Relaxed structures: I4/mcm FeSn2(110) on P-31m SrSb2O6(11-20)

1 cell of FeSn2(110) on 1 of SrSb2O6(11-20), with [001] along [0001]; the film is strained by +0.9% and −1.2% in the plane and +0.2% along its normal. The learned potential PET-MAD placed the film on the substrate, for up to three pairs of terminations. DFT then relaxed up to 6 Å on each side of the interface, with the rest of the substrate held and the rest of the film rigid, and the same atoms of each slab alone.

The interface (12 Fe, 42 O, 14 Sb, 24 Sn and 7 Sr atoms), relaxed in r2SCAN+rVV10:
99
Lattice="5.3474 0 0 0 9.1558 0 0 0 44.8" pbc="T T F"
O 1.588 1.703 6.745
O 1.588 7.448 6.742
O 1.15 4.577 7.326
Sb 2.303 3.039 7.809
Sb 2.304 6.115 7.807
Sr 0.118 9.154 7.757
O 3.579 4.576 8.073
O 3.697 1.841 8.734
O 3.698 7.312 8.734
O 1.461 2.849 9.569
O 1.457 6.308 9.564
O 1.571 -0.001 9.776
Sr 5.216 4.577 10.33
Sb 2.681 1.53 10.432
Sb 2.68 7.623 10.43
O 3.814 9.153 11.034
O 3.788 2.849 11.431
O 3.786 6.303 11.431
O 1.566 1.726 12.085
O 1.566 7.43 12.085
O 1.566 4.578 12.431
Sr 0 0 13.082
Sb 2.674 3.052 13.082
Sb 2.674 6.104 13.082
O 3.781 4.578 13.732
O 3.781 1.726 14.078
O 3.781 7.43 14.078
O 1.566 2.852 14.728
O 1.566 6.303 14.728
O 1.566 0 15.074
Sb 2.674 1.526 15.725
Sr 0 4.578 15.725
Sb 2.674 7.63 15.725
O 3.781 0 16.375
O 3.781 2.852 16.721
O 3.781 6.303 16.721
O 1.566 1.726 17.371
O 1.566 7.43 17.371
O 1.566 4.578 17.717
Sr 0 0 18.368
Sb 2.674 3.052 18.368
Sb 2.674 6.104 18.368
O 3.781 4.578 19.018
O 3.735 1.69 19.365
O 3.736 7.465 19.364
O 1.549 2.886 20.007
O 1.55 6.27 20.007
O 1.498 0 20.389
Sb 2.614 1.536 21.002
Sb 2.615 7.62 21.001
Sr 0.026 4.578 21.176
O 3.688 0 21.717
O 3.788 2.788 21.993
O 3.791 6.371 21.994
O 1.504 1.814 22.61
O 1.505 7.338 22.607
O 1.659 4.578 23.462
Sr 0.128 9.15 23.481
Sb 2.866 2.932 23.76
Sb 2.866 6.224 23.761
O 4.234 4.579 23.87
O 0.223 2.323 25.33
O 0.216 6.855 25.319
Sn 0.254 4.583 25.396
Sn 2.899 0.003 25.815
Fe 1.574 2.179 26.739
Fe 1.572 6.977 26.73
Fe 4.247 6.983 26.747
Fe 4.248 2.175 26.75
Sn 2.96 4.579 27.318
Sn 0.23 0.001 27.646
Sn 2.914 1.459 29.032
Sn 0.245 3.112 29.006
Sn 0.244 6.046 29.003
Sn 2.913 7.696 29.03
Sn 2.92 4.578 30.436
Sn 0.241 -0.001 30.564
Fe 1.579 2.289 31.338
Fe 4.253 2.289 31.338
Fe 1.579 6.867 31.338
Fe 4.253 6.867 31.338
Sn 2.916 0 32.163
Sn 0.242 4.578 32.163
Sn 0.242 1.476 33.659
Sn 2.916 3.102 33.659
Sn 2.916 6.053 33.659
Sn 0.242 7.68 33.659
Sn 2.916 0 35.155
Sn 0.242 4.578 35.155
Fe 1.579 2.289 35.98
Fe 4.253 2.289 35.98
Fe 1.579 6.867 35.98
Fe 4.253 6.867 35.98
Sn 0.242 0 36.805
Sn 2.916 4.578 36.805
Sn 2.916 1.476 38.301
Sn 0.242 3.102 38.301
Sn 0.242 6.053 38.301
Sn 2.916 7.68 38.301

The strained slab of I4/mcm FeSn2(110) alone (12 Fe and 24 Sn atoms), relaxed in r2SCAN+rVV10:
36
Lattice="5.3474 0 0 0 9.1558 0 0 0 25.6" pbc="T T F"
Sn 2.674 0.01 6.54
Sn 0.001 4.588 6.54
Fe 1.335 2.298 7.521
Fe 4.014 2.298 7.522
Fe 1.34 6.876 7.522
Fe 4.008 6.876 7.521
Sn 0.001 0.008 7.956
Sn 2.674 4.586 7.956
Sn 2.674 1.469 9.754
Sn 0 3.128 9.754
Sn 0 6.047 9.754
Sn 2.674 7.705 9.754
Sn 0 0.009 11.121
Sn 2.674 4.587 11.121
Fe 1.337 2.298 12.052
Fe 4.01 2.298 12.052
Fe 1.337 6.875 12.052
Fe 4.01 6.875 12.052
Sn 2.674 0.009 12.877
Sn 0 4.587 12.877
Sn 0 1.484 14.373
Sn 2.674 3.111 14.373
Sn 2.674 6.062 14.373
Sn 0 7.689 14.373
Sn 2.674 0.009 15.869
Sn 0 4.587 15.869
Fe 1.337 2.298 16.694
Fe 4.01 2.298 16.694
Fe 1.337 6.875 16.694
Fe 4.01 6.875 16.694
Sn 0 0.009 17.519
Sn 2.674 4.587 17.519
Sn 2.674 1.484 19.015
Sn 0 3.111 19.015
Sn 0 6.062 19.015
Sn 2.674 7.689 19.015

The interface (12 Fe, 42 O, 14 Sb, 24 Sn and 7 Sr atoms), relaxed in r2SCAN+rVV10:
99
Lattice="5.3474 0 0 0 9.1558 0 0 0 46.08" pbc="T T F"
O 1.588 1.703 6.955
O 1.588 7.448 6.952
O 1.15 4.577 7.537
Sb 2.303 3.039 8.019
Sb 2.304 6.115 8.017
Sr 0.118 9.154 7.968
O 3.579 4.576 8.283
O 3.697 1.841 8.945
O 3.698 7.312 8.944
O 1.461 2.849 9.779
O 1.457 6.308 9.774
O 1.571 -0.001 9.986
Sr 5.216 4.577 10.54
Sb 2.681 1.53 10.642
Sb 2.68 7.623 10.64
O 3.814 9.153 11.244
O 3.788 2.849 11.642
O 3.786 6.303 11.641
O 1.566 1.726 12.296
O 1.566 7.43 12.296
O 1.566 4.578 12.641
Sr 0 0 13.292
Sb 2.674 3.052 13.292
Sb 2.674 6.104 13.292
O 3.781 4.578 13.942
O 3.781 1.726 14.288
O 3.781 7.43 14.288
O 1.566 2.852 14.938
O 1.566 6.303 14.938
O 1.566 0 15.284
Sb 2.674 1.526 15.935
Sr 0 4.578 15.935
Sb 2.674 7.63 15.935
O 3.781 0 16.585
O 3.781 2.852 16.931
O 3.781 6.303 16.931
O 1.566 1.726 17.582
O 1.566 7.43 17.582
O 1.566 4.578 17.927
Sr 0 0 18.578
Sb 2.674 3.052 18.578
Sb 2.674 6.104 18.578
O 3.781 4.578 19.228
O 3.76 1.706 19.542
O 3.76 7.45 19.542
O 1.574 2.852 20.238
O 1.575 6.305 20.238
O 1.515 0.001 20.697
Sb 2.703 1.547 21.217
Sb 2.703 7.61 21.217
Sr 0.077 4.578 21.325
O 3.83 0.001 21.718
O 3.895 2.803 22.188
O 3.894 6.354 22.187
O 1.73 1.727 22.937
O 1.73 7.43 22.937
O 1.811 4.578 23.21
Sr 0.105 0.001 23.39
Sb 2.916 3.04 23.929
Sb 2.915 6.117 23.929
O 4.091 4.578 24.454
O 4.2 1.704 24.702
O 4.2 7.452 24.701
Sn 1.612 3.135 26.588
Sn 1.612 6.022 26.587
Sn 4.376 1.435 26.695
Sn 4.377 7.719 26.694
Sn 1.72 0 27.958
Sn 4.28 4.574 28.089
Fe 0.347 2.302 28.905
Fe 2.988 2.297 28.87
Fe 0.347 6.851 28.905
Fe 2.988 6.857 28.871
Sn 4.356 0 29.747
Sn 1.649 4.575 29.739
Sn 1.678 1.471 31.192
Sn 4.338 3.1 31.192
Sn 4.338 6.056 31.195
Sn 1.678 7.679 31.196
Sn 1.672 4.576 32.688
Sn 4.346 9.154 32.688
Fe 0.335 2.287 33.513
Fe 3.009 2.287 33.513
Fe 0.335 6.865 33.513
Fe 3.009 6.865 33.513
Sn 4.346 4.576 34.338
Sn 1.672 9.154 34.338
Sn 4.346 1.474 35.834
Sn 1.672 3.101 35.834
Sn 1.672 6.052 35.834
Sn 4.346 7.679 35.834
Sn 4.346 4.576 37.33
Sn 1.672 9.154 37.33
Fe 0.335 2.287 38.155
Fe 3.009 2.287 38.155
Fe 0.335 6.865 38.155
Fe 3.009 6.865 38.155
Sn 1.672 4.576 38.98
Sn 4.346 9.154 38.98

The strained slab of I4/mcm FeSn2(110) alone (12 Fe and 24 Sn atoms), relaxed in r2SCAN+rVV10:
36
Lattice="5.3474 0 0 0 9.1558 0 0 0 25.6" pbc="T T F"
Sn 4.438 1.541 6.529
Sn 1.765 3.041 6.529
Sn 1.765 6.119 6.529
Sn 4.438 7.619 6.529
Sn 1.765 0.002 8.067
Sn 4.438 4.58 8.067
Fe 0.428 2.291 8.94
Fe 3.102 2.291 8.94
Fe 0.428 6.869 8.94
Fe 3.102 6.869 8.94
Sn 4.438 0.002 9.7
Sn 1.765 4.58 9.7
Sn 1.765 1.469 11.241
Sn 4.438 3.112 11.241
Sn 4.438 6.047 11.241
Sn 1.765 7.69 11.241
Sn 4.438 0.002 12.723
Sn 1.765 4.58 12.723
Fe 0.428 2.291 13.548
Fe 3.101 2.291 13.548
Fe 0.428 6.869 13.548
Fe 3.101 6.869 13.548
Sn 1.765 0.002 14.373
Sn 4.438 4.58 14.373
Sn 4.438 1.478 15.869
Sn 1.765 3.104 15.869
Sn 1.765 6.055 15.869
Sn 4.438 7.682 15.869
Sn 1.765 0.002 17.365
Sn 4.438 4.58 17.365
Fe 0.428 2.291 18.19
Fe 3.101 2.291 18.19
Fe 0.428 6.869 18.19
Fe 3.101 6.869 18.19
Sn 4.438 0.002 19.015
Sn 1.765 4.58 19.015
